Relaxed structures from a DFT study of the aqueous cleavage of the Ge-H bond of Ge(GeH3)2F-H (a cluster model of germanium) by HF2⁻; 3 further explicit waters

They can include metastable forms and fragments. Learned potentials proposed many of the starting structures.

The reactants' complex (3 F, 3 Ge, 14 H and 3 O atoms, charge -1, singlet), relaxed in B3LYP-D4 in a continuum of water:
23
pbc="F F F"
F 2.726 1.598 -1.252
Ge 1.101 0.744 -0.927
Ge -0.442 2.366 -1.891
Ge 1.463 -1.362 -2.102
H 1.186 0.694 0.609
F -0.341 0.863 3.679
F 0.415 -1.285 3.498
O -1.141 -0.429 -0.219
O -2.046 1.469 1.633
O -0.206 -2.494 1.243
H -0.872 3.412 -0.845
H 0.262 3.092 -3.056
H -1.695 1.654 -2.434
H 1.813 -2.495 -1.116
H 0.193 -1.758 -2.878
H 2.629 -1.203 -3.1
H 0.031 -0.185 3.592
H -0.854 -1.233 0.292
H -1.682 -0.755 -0.953
H -1.786 0.821 0.944
H -1.44 1.275 2.38
H 0.059 -2.058 2.094
H 0.628 -2.731 0.808

The products' complex (3 F, 3 Ge, 14 H and 3 O atoms, charge -1, singlet), relaxed in B3LYP-D4 in a continuum of water:
23
pbc="F F F"
F 2.23 0.177 0.49
Ge 0.372 -0.335 1.021
Ge 0.346 -1.96 -0.807
Ge -0.165 2.008 1.47
H 0.33 -4.478 2.325
F 1.083 -1.081 2.515
F -1.409 -0.881 1.648
O -0.945 1.549 -1.95
O -2.818 -0.115 -0.627
O 1.832 1.369 -1.866
H -0.839 -2.932 -0.662
H 1.665 -2.758 -0.751
H 0.257 -1.248 -2.167
H 0.684 2.961 0.609
H -1.659 2.289 1.234
H 0.158 2.267 2.958
H 0.248 -4.003 1.736
H -1.134 2.444 -1.63
H 0.038 1.468 -1.891
H -2.418 -0.401 0.22
H -2.123 0.433 -1.052
H 2.064 0.962 -0.996
H 2.201 2.264 -1.828

An intermediate (3 F, 3 Ge, 14 H and 3 O atoms, charge -1, singlet), relaxed in B3LYP-D4 in a continuum of water:
23
pbc="F F F"
F 2.791 0.097 0.991
Ge 1.184 -0.901 0.822
Ge -0.284 0.65 2.004
Ge 1.224 -1.23 -1.592
H 1.638 -2.115 1.657
F 0.185 2.236 -1.826
F -1.929 1.372 -1.774
O -2.789 -0.683 -0.359
O -0.869 -2.365 0.562
O 2.211 2.601 -0.055
H -1.373 -0.13 2.766
H -0.958 1.642 1.044
H 0.565 1.442 3.02
H 2.241 -0.27 -2.237
H 1.659 -2.681 -1.886
H -0.165 -1.002 -2.209
H -0.847 1.803 -1.787
H -3.225 -0.289 0.411
H -2.436 0.089 -0.873
H -1.59 -1.767 0.23
H -1.159 -2.643 1.444
H 1.463 2.414 -0.661
H 2.465 1.73 0.309

An intermediate (3 F, 3 Ge, 14 H and 3 O atoms, charge -1, singlet), relaxed in B3LYP-D4 in a continuum of water:
23
pbc="F F F"
F 1.348 -2.268 0.155
Ge 0.861 -0.451 0.474
Ge 0.442 0.161 -1.847
Ge 2.887 0.326 1.574
H -0.335 -0.796 1.375
F 0.098 1.729 0.958
F 1.018 3.577 -0.17
O -2.491 1.241 0.602
O -1.127 -3.383 -0.459
O -2.783 -1.133 -0.787
H -0.769 1.101 -1.983
H 1.685 0.884 -2.409
H 0.196 -1.106 -2.691
H 3.958 -0.785 1.595
H 3.453 1.543 0.817
H 2.582 0.748 3.026
H 0.626 2.778 0.311
H -2.888 1.18 1.483
H -1.538 1.452 0.764
H -1.662 -2.563 -0.541
H -0.224 -3.068 -0.258
H -2.643 -0.298 -0.276
H -2.695 -0.867 -1.714
